Relaxed structures: Fm-3m Au(100) on Fd-3m Ge(100)

2 cells of Au(100) on 1 of Ge(100), with [010] along [011]; the film is strained by −2.7% and −2.7% in the plane and +4.2% along its normal. The learned potential PET-MAD placed the film on the substrate, for up to three pairs of terminations. DFT then relaxed up to 6 Å on each side of the interface, with the rest of the substrate held and the rest of the film rigid, and the same atoms of each slab alone.

The strained slab of Fm-3m Au(100) alone (Au12), relaxed in r2SCAN+rVV10:
12
Lattice="4.0008 0 0 0 4.0008 0 0 0 24" pbc="T T F"
Au 0.032 1.929 6.659
Au 2.032 3.93 6.659
Au 2.026 1.934 8.774
Au 0.026 3.934 8.774
Au 0.02 1.939 10.929
Au 2.02 3.939 10.929
Au 2.016 1.94 13.066
Au 0.016 3.941 13.066
Au 0.012 1.935 15.222
Au 2.012 3.936 15.222
Au 2.013 1.935 17.371
Au 0.013 3.936 17.371
